Relaxed structures from a DFT study of gaseous In(SiH3); name: (silyl)indium

They can include metastable forms and fragments. An ion may have rearranged or come apart. Learned potentials proposed many of the starting structures.

The cation of In(SiH3) (3 H, 1 In and 1 Si atoms, charge +1, doublet), relaxed in ωB97X-D3(BJ):
5
pbc="F F F"
In 0.94 2.162 0.418
Si -0.144 -0.33 -0.064
H 0.94 -1.003 -0.805
H -0.39 -0.831 1.302
H -1.346 0.001 -0.851

The anion of In(SiH3) (3 H, 1 In and 1 Si atoms, charge -1, doublet), relaxed in ωB97X-D3(BJ):
5
pbc="F F F"
In 0.897 -1.413 1.948
Si -0.058 0.017 -0.132
H 0.045 1.487 0.222
H 0.625 -0.009 -1.483
H -1.509 -0.081 -0.556
